Relaxed structures from a DFT study of CH3CC adsorbed on Si-terminated NiSi2(111)

They can include metastable forms and reference structures, such as a clean host or a free molecule. Learned potentials proposed many of the starting structures, and made any amorphous part.

A slab (C3H3Ni36Si72), relaxed in rev-vdW-DF2 with the first 54 atoms held:
114
Lattice="11.5344 0 0 -5.7672 9.9891 0 0 0 30" pbc="T T F"
Si 0 2.22 6
Si 3.845 2.22 6
Si 7.69 2.22 6
Si -1.922 5.55 6
Si 1.922 5.55 6
Si 5.767 5.55 6
Si -3.845 8.879 6
Si 0 8.879 6
Si 3.845 8.879 6
Ni 1.922 1.11 6.785
Ni 5.767 1.11 6.785
Ni 9.612 1.11 6.785
Ni 0 4.44 6.785
Ni 3.845 4.44 6.785
Ni 7.69 4.44 6.785
Ni -1.922 7.769 6.785
Ni 1.922 7.769 6.785
Ni 5.767 7.769 6.785
Si 0 0 7.57
Si 3.845 0 7.57
Si 7.69 0 7.57
Si -1.922 3.33 7.57
Si 1.922 3.33 7.57
Si 5.767 3.33 7.57
Si -3.845 6.659 7.57
Si 0 6.659 7.57
Si 3.845 6.659 7.57
Si 1.922 1.11 9.139
Si 5.767 1.11 9.139
Si 9.612 1.11 9.139
Si 0 4.44 9.139
Si 3.845 4.44 9.139
Si 7.69 4.44 9.139
Si -1.922 7.769 9.139
Si 1.922 7.769 9.139
Si 5.767 7.769 9.139
Ni 0 0 9.924
Ni 3.845 0 9.924
Ni 7.69 0 9.924
Ni -1.922 3.33 9.924
Ni 1.922 3.33 9.924
Ni 5.767 3.33 9.924
Ni -3.845 6.659 9.924
Ni 0 6.659 9.924
Ni 3.845 6.659 9.924
Si 0 2.22 10.709
Si 3.845 2.22 10.709
Si 7.69 2.22 10.709
Si -1.922 5.55 10.709
Si 1.922 5.55 10.709
Si 5.767 5.55 10.709
Si -3.845 8.879 10.709
Si 0 8.879 10.709
Si 3.845 8.879 10.709
Si -1.89 3.303 12.277
Si 1.952 3.312 12.28
Si 5.798 3.311 12.274
Si -3.82 6.642 12.265
Si 0.035 6.643 12.274
Si 3.878 6.65 12.272
Si -5.745 9.965 12.281
Si -1.893 9.97 12.274
Si 1.957 9.968 12.271
Ni -1.899 5.534 13.035
Ni 0.03 2.186 13.066
Ni 3.878 2.201 13.062
Ni 7.721 2.193 13.057
Ni 1.97 5.543 13.054
Ni 5.796 5.533 13.062
Ni -3.812 8.851 13.063
Ni 0.037 8.862 13.052
Ni 3.865 8.861 13.095
Si 1.961 1.079 13.849
Si 0.042 4.421 13.797
Si 7.726 4.417 13.834
Si -1.881 7.742 13.849
Si 5.803 1.088 13.857
Si 9.643 1.096 13.886
Si 3.881 4.421 13.855
Si 1.947 7.744 13.898
Si 5.799 7.749 13.867
Si 3.897 2.188 15.437
Si 7.73 2.171 15.449
Si -1.861 5.506 15.396
Si 1.984 5.527 15.444
Si 5.841 5.519 15.445
Si -3.783 8.813 15.449
Si 0.057 8.881 15.428
Si 0.05 2.164 15.467
Si 3.873 8.838 15.485
Ni 1.986 1.044 16.149
Ni 0.079 4.386 16.059
Ni 7.767 4.397 16.127
Ni 5.806 1.09 16.168
Ni 9.651 1.079 16.203
Ni 3.916 4.414 16.158
Ni -1.832 7.708 16.154
Ni 1.935 7.716 16.235
Ni 5.817 7.731 16.173
Si 2.009 3.267 16.874
Si 5.842 3.309 16.885
Si -3.771 6.612 16.918
Si 3.895 6.624 16.914
Si -1.863 9.928 16.879
Si -5.719 9.951 16.902
Si 1.955 9.958 16.928
Si -1.852 3.325 16.975
Si 0.033 6.62 17.065
C -0.421 5.042 17.899
C -1.332 4.295 18.537
H 8.468 4.398 19.787
C -1.969 4.434 19.877
H -1.678 5.382 20.355
H -1.669 3.604 20.535

A slab (C3H3Ni36Si72), relaxed in rev-vdW-DF2 with the first 54 atoms held:
114
Lattice="11.5344 0 0 -5.7672 9.9891 0 0 0 30" pbc="T T F"
Si 0 2.22 6
Si 3.845 2.22 6
Si 7.69 2.22 6
Si -1.922 5.55 6
Si 1.922 5.55 6
Si 5.767 5.55 6
Si -3.845 8.879 6
Si 0 8.879 6
Si 3.845 8.879 6
Ni 1.922 1.11 6.785
Ni 5.767 1.11 6.785
Ni 9.612 1.11 6.785
Ni 0 4.44 6.785
Ni 3.845 4.44 6.785
Ni 7.69 4.44 6.785
Ni -1.922 7.769 6.785
Ni 1.922 7.769 6.785
Ni 5.767 7.769 6.785
Si 0 0 7.57
Si 3.845 0 7.57
Si 7.69 0 7.57
Si -1.922 3.33 7.57
Si 1.922 3.33 7.57
Si 5.767 3.33 7.57
Si -3.845 6.659 7.57
Si 0 6.659 7.57
Si 3.845 6.659 7.57
Si 1.922 1.11 9.139
Si 5.767 1.11 9.139
Si 9.612 1.11 9.139
Si 0 4.44 9.139
Si 3.845 4.44 9.139
Si 7.69 4.44 9.139
Si -1.922 7.769 9.139
Si 1.922 7.769 9.139
Si 5.767 7.769 9.139
Ni 0 0 9.924
Ni 3.845 0 9.924
Ni 7.69 0 9.924
Ni -1.922 3.33 9.924
Ni 1.922 3.33 9.924
Ni 5.767 3.33 9.924
Ni -3.845 6.659 9.924
Ni 0 6.659 9.924
Ni 3.845 6.659 9.924
Si 0 2.22 10.709
Si 3.845 2.22 10.709
Si 7.69 2.22 10.709
Si -1.922 5.55 10.709
Si 1.922 5.55 10.709
Si 5.767 5.55 10.709
Si -3.845 8.879 10.709
Si 0 8.879 10.709
Si 3.845 8.879 10.709
Si -1.887 3.311 12.274
Si 1.955 3.31 12.274
Si 5.801 3.31 12.263
Si -3.81 6.641 12.273
Si 0.034 6.639 12.277
Si 3.878 6.641 12.274
Si -5.733 9.969 12.278
Si -1.889 9.968 12.273
Si 1.956 9.968 12.274
Ni 0.037 2.199 13.067
Ni 3.887 2.202 13.056
Ni 7.721 2.201 13.055
Ni -1.89 5.527 13.062
Ni 1.962 5.526 13.062
Ni 5.803 5.521 13.056
Ni -3.808 8.857 13.066
Ni 0.036 8.862 13.062
Ni 3.88 8.857 13.067
Si 1.965 1.089 13.835
Si 9.648 1.089 13.834
Si 5.806 7.743 13.834
Si 5.806 1.089 13.853
Si 0.039 4.42 13.854
Si 3.885 4.416 13.854
Si 7.727 4.416 13.853
Si -1.881 7.745 13.853
Si 1.958 7.745 13.854
Si 3.902 2.187 15.433
Si 7.744 2.188 15.433
Si -1.871 5.512 15.446
Si 1.985 5.513 15.447
Si 5.824 5.515 15.433
Si 0.057 8.853 15.446
Si 0.057 2.195 15.467
Si -3.779 8.841 15.465
Si 3.894 8.841 15.467
Ni 1.989 1.081 16.117
Ni 9.658 1.083 16.115
Ni 5.825 7.725 16.116
Ni 5.824 1.08 16.163
Ni 0.057 4.415 16.162
Ni 3.905 4.404 16.163
Ni 7.743 4.405 16.163
Ni -1.857 7.731 16.16
Ni 1.972 7.731 16.162
Si -1.867 3.285 16.895
Si 1.979 3.283 16.895
Si 5.824 3.297 16.862
Si -3.799 6.632 16.893
Si 0.056 6.626 16.87
Si 3.913 6.633 16.894
Si -5.71 9.955 16.901
Si -1.877 9.962 16.893
Si 1.988 9.963 16.895
C -5.723 9.958 18.706
C -5.729 9.955 19.93
C -5.738 9.952 21.377
H 0.991 0.319 21.777
H 10.77 0.618 21.768
H 5.622 8.937 21.766

A slab (C3H3Ni36Si72), relaxed in rev-vdW-DF2 with the first 54 atoms held:
114
Lattice="11.5344 0 0 -5.7672 9.9891 0 0 0 30" pbc="T T F"
Si 0 2.22 6
Si 3.845 2.22 6
Si 7.69 2.22 6
Si -1.922 5.55 6
Si 1.922 5.55 6
Si 5.767 5.55 6
Si -3.845 8.879 6
Si 0 8.879 6
Si 3.845 8.879 6
Ni 1.922 1.11 6.785
Ni 5.767 1.11 6.785
Ni 9.612 1.11 6.785
Ni 0 4.44 6.785
Ni 3.845 4.44 6.785
Ni 7.69 4.44 6.785
Ni -1.922 7.769 6.785
Ni 1.922 7.769 6.785
Ni 5.767 7.769 6.785
Si 0 0 7.57
Si 3.845 0 7.57
Si 7.69 0 7.57
Si -1.922 3.33 7.57
Si 1.922 3.33 7.57
Si 5.767 3.33 7.57
Si -3.845 6.659 7.57
Si 0 6.659 7.57
Si 3.845 6.659 7.57
Si 1.922 1.11 9.139
Si 5.767 1.11 9.139
Si 9.612 1.11 9.139
Si 0 4.44 9.139
Si 3.845 4.44 9.139
Si 7.69 4.44 9.139
Si -1.922 7.769 9.139
Si 1.922 7.769 9.139
Si 5.767 7.769 9.139
Ni 0 0 9.924
Ni 3.845 0 9.924
Ni 7.69 0 9.924
Ni -1.922 3.33 9.924
Ni 1.922 3.33 9.924
Ni 5.767 3.33 9.924
Ni -3.845 6.659 9.924
Ni 0 6.659 9.924
Ni 3.845 6.659 9.924
Si 0 2.22 10.709
Si 3.845 2.22 10.709
Si 7.69 2.22 10.709
Si -1.922 5.55 10.709
Si 1.922 5.55 10.709
Si 5.767 5.55 10.709
Si -3.845 8.879 10.709
Si 0 8.879 10.709
Si 3.845 8.879 10.709
Si -1.889 3.311 12.263
Si 1.957 3.311 12.274
Si 5.799 3.31 12.274
Si -3.812 6.642 12.274
Si 0.034 6.641 12.273
Si 3.878 6.64 12.277
Si -5.734 9.968 12.274
Si -1.889 9.97 12.278
Si 1.955 9.969 12.274
Ni 0.03 2.203 13.055
Ni 3.881 2.2 13.067
Ni 7.731 2.203 13.056
Ni -1.887 5.523 13.056
Ni 1.955 5.527 13.062
Ni 5.806 5.527 13.062
Ni -3.81 8.858 13.067
Ni 0.037 8.858 13.066
Ni 3.88 8.862 13.062
Si 1.957 1.09 13.832
Si 5.809 1.089 13.835
Si -1.884 7.744 13.836
Si 9.65 1.09 13.853
Si 0.036 4.417 13.853
Si 3.883 4.421 13.854
Si 7.729 4.417 13.854
Si 1.963 7.746 13.853
Si 5.802 7.746 13.854
Si 0.052 2.19 15.432
Si 7.745 2.189 15.433
Si -1.867 5.518 15.434
Si 1.972 5.513 15.446
Si 5.829 5.514 15.447
Si 3.901 8.854 15.446
Si 3.9 2.196 15.467
Si -3.797 8.843 15.467
Si 0.066 8.842 15.465
Ni 1.965 1.085 16.113
Ni 5.833 1.082 16.117
Ni -1.865 7.728 16.119
Ni 9.667 1.082 16.163
Ni 0.052 4.407 16.163
Ni 3.901 4.416 16.162
Ni 7.748 4.406 16.163
Ni 1.988 7.732 16.16
Ni 5.816 7.732 16.162
Si -1.867 3.298 16.862
Si 1.976 3.287 16.894
Si 5.823 3.285 16.894
Si -3.778 6.635 16.895
Si 0.045 6.634 16.894
Si 3.9 6.627 16.87
Si -5.703 9.965 16.894
Si -1.867 9.958 16.902
Si 1.967 9.964 16.894
C 3.868 -0.001 18.707
C 3.835 0.034 19.929
C 3.793 0.08 21.375
H 2.906 0.631 21.725
H 4.685 0.583 21.779
H -2.015 9.055 21.801

A slab (C3H3Ni36Si72), relaxed in rev-vdW-DF2 with the first 54 atoms held:
114
Lattice="11.5344 0 0 -5.7672 9.9891 0 0 0 30" pbc="T T F"
Si 0 2.22 6
Si 3.845 2.22 6
Si 7.69 2.22 6
Si -1.922 5.55 6
Si 1.922 5.55 6
Si 5.767 5.55 6
Si -3.845 8.879 6
Si 0 8.879 6
Si 3.845 8.879 6
Ni 1.922 1.11 6.785
Ni 5.767 1.11 6.785
Ni 9.612 1.11 6.785
Ni 0 4.44 6.785
Ni 3.845 4.44 6.785
Ni 7.69 4.44 6.785
Ni -1.922 7.769 6.785
Ni 1.922 7.769 6.785
Ni 5.767 7.769 6.785
Si 0 0 7.57
Si 3.845 0 7.57
Si 7.69 0 7.57
Si -1.922 3.33 7.57
Si 1.922 3.33 7.57
Si 5.767 3.33 7.57
Si -3.845 6.659 7.57
Si 0 6.659 7.57
Si 3.845 6.659 7.57
Si 1.922 1.11 9.139
Si 5.767 1.11 9.139
Si 9.612 1.11 9.139
Si 0 4.44 9.139
Si 3.845 4.44 9.139
Si 7.69 4.44 9.139
Si -1.922 7.769 9.139
Si 1.922 7.769 9.139
Si 5.767 7.769 9.139
Ni 0 0 9.924
Ni 3.845 0 9.924
Ni 7.69 0 9.924
Ni -1.922 3.33 9.924
Ni 1.922 3.33 9.924
Ni 5.767 3.33 9.924
Ni -3.845 6.659 9.924
Ni 0 6.659 9.924
Ni 3.845 6.659 9.924
Si 0 2.22 10.709
Si 3.845 2.22 10.709
Si 7.69 2.22 10.709
Si -1.922 5.55 10.709
Si 1.922 5.55 10.709
Si 5.767 5.55 10.709
Si -3.845 8.879 10.709
Si 0 8.879 10.709
Si 3.845 8.879 10.709
Si -1.89 3.309 12.274
Si 1.956 3.309 12.274
Si 5.801 3.31 12.278
Si -3.813 6.64 12.274
Si 0.033 6.64 12.263
Si 3.88 6.641 12.274
Si -5.734 9.97 12.277
Si -1.889 9.971 12.274
Si 1.956 9.971 12.274
Ni 0.036 2.203 13.062
Ni 3.88 2.199 13.067
Ni 7.726 2.199 13.066
Ni -1.881 5.532 13.056
Ni 1.953 5.532 13.055
Ni 5.803 5.53 13.067
Ni -3.806 8.857 13.062
Ni 0.036 8.852 13.056
Ni 3.877 8.857 13.062
Si 5.806 1.085 13.835
Si 3.88 4.42 13.833
Si 7.731 4.419 13.835
Si 1.958 1.086 13.854
Si 9.653 1.086 13.853
Si 0.038 4.42 13.853
Si -1.883 7.747 13.854
Si 1.959 7.746 13.853
Si 5.806 7.751 13.854
Si 0.057 2.195 15.446
Si -1.866 5.518 15.433
Si 1.975 5.519 15.432
Si -3.783 8.844 15.447
Si 0.055 8.847 15.433
Si 3.895 8.843 15.446
Si 3.893 2.183 15.467
Si 7.755 2.182 15.465
Si 5.823 5.526 15.467
Ni 5.824 1.068 16.117
Ni 3.889 4.414 16.114
Ni 7.755 4.412 16.117
Ni 1.971 1.073 16.162
Ni 9.677 1.072 16.16
Ni 0.055 4.411 16.163
Ni -1.863 7.736 16.163
Ni 1.975 7.736 16.163
Ni 5.824 7.746 16.162
Si -1.877 3.304 16.894
Si 1.987 3.305 16.894
Si 5.823 3.298 16.902
Si -3.789 6.614 16.895
Si 0.055 6.628 16.862
Si 3.899 6.616 16.894
Si -5.712 9.957 16.87
Si -1.855 9.964 16.895
Si 1.967 9.963 16.894
C 5.797 3.316 18.707
C 5.772 3.335 19.93
C 5.74 3.359 21.376
H 4.836 3.871 21.741
H 5.741 2.338 21.788
H 6.616 3.889 21.781

A slab (C3H3Ni36Si72), relaxed in rev-vdW-DF2 with the first 54 atoms held:
114
Lattice="11.5344 0 0 -5.7672 9.9891 0 0 0 30" pbc="T T F"
Si 0 2.22 6
Si 3.845 2.22 6
Si 7.69 2.22 6
Si -1.922 5.55 6
Si 1.922 5.55 6
Si 5.767 5.55 6
Si -3.845 8.879 6
Si 0 8.879 6
Si 3.845 8.879 6
Ni 1.922 1.11 6.785
Ni 5.767 1.11 6.785
Ni 9.612 1.11 6.785
Ni 0 4.44 6.785
Ni 3.845 4.44 6.785
Ni 7.69 4.44 6.785
Ni -1.922 7.769 6.785
Ni 1.922 7.769 6.785
Ni 5.767 7.769 6.785
Si 0 0 7.57
Si 3.845 0 7.57
Si 7.69 0 7.57
Si -1.922 3.33 7.57
Si 1.922 3.33 7.57
Si 5.767 3.33 7.57
Si -3.845 6.659 7.57
Si 0 6.659 7.57
Si 3.845 6.659 7.57
Si 1.922 1.11 9.139
Si 5.767 1.11 9.139
Si 9.612 1.11 9.139
Si 0 4.44 9.139
Si 3.845 4.44 9.139
Si 7.69 4.44 9.139
Si -1.922 7.769 9.139
Si 1.922 7.769 9.139
Si 5.767 7.769 9.139
Ni 0 0 9.924
Ni 3.845 0 9.924
Ni 7.69 0 9.924
Ni -1.922 3.33 9.924
Ni 1.922 3.33 9.924
Ni 5.767 3.33 9.924
Ni -3.845 6.659 9.924
Ni 0 6.659 9.924
Ni 3.845 6.659 9.924
Si 0 2.22 10.709
Si 3.845 2.22 10.709
Si 7.69 2.22 10.709
Si -1.922 5.55 10.709
Si 1.922 5.55 10.709
Si 5.767 5.55 10.709
Si -3.845 8.879 10.709
Si 0 8.879 10.709
Si 3.845 8.879 10.709
Si -1.907 3.302 12.274
Si 1.963 3.3 12.269
Si 5.797 3.311 12.282
Si -3.832 6.661 12.275
Si 0.025 6.657 12.267
Si 3.898 6.652 12.266
Si -5.729 9.942 12.277
Si -1.887 9.975 12.282
Si 1.956 9.967 12.282
Ni 0.032 2.152 13.021
Ni -1.93 5.553 13.019
Ni 1.991 5.552 13.006
Ni 3.875 2.205 13.071
Ni 7.716 2.193 13.071
Ni 5.797 5.529 13.091
Ni -3.79 8.871 13.119
Ni 0.035 8.857 13.072
Ni 3.879 8.853 13.092
Si 0.032 4.42 13.615
Si 1.962 1.107 13.912
Si 5.791 1.083 13.872
Si 9.646 1.087 13.867
Si 3.873 4.419 13.878
Si 7.725 4.415 13.867
Si -1.868 7.74 13.915
Si 1.955 7.743 13.88
Si 5.814 7.754 13.891
Si 1.988 5.527 15.349
Si 0.045 2.145 15.399
Si -1.905 5.533 15.398
Si 3.9 2.2 15.476
Si 7.714 2.174 15.469
Si 5.803 5.521 15.484
Si 0.063 8.847 15.473
Si 3.892 8.832 15.483
Si -3.762 8.865 15.52
Ni 0.02 4.388 15.787
Ni 5.807 1.073 16.171
Ni 9.651 1.071 16.174
Ni 3.848 4.423 16.202
Ni 7.733 4.4 16.175
Ni 1.961 7.688 16.202
Ni 5.843 7.75 16.193
Ni 1.966 1.142 16.252
Ni -1.816 7.697 16.254
Si -1.826 3.321 16.886
Si 5.797 3.3 16.931
Si -3.776 6.612 16.932
Si 3.912 6.636 16.936
Si 1.963 9.936 16.926
Si -5.722 9.978 16.935
Si -1.866 9.959 16.934
Si 1.815 3.468 17.006
Si 0.122 6.408 17.018
C 0.246 4.531 17.765
C -0.849 3.913 18.389
C -1.127 3.824 19.846
H 9.468 3.293 20.055
H -1.186 4.834 20.288
H -0.303 3.302 20.363
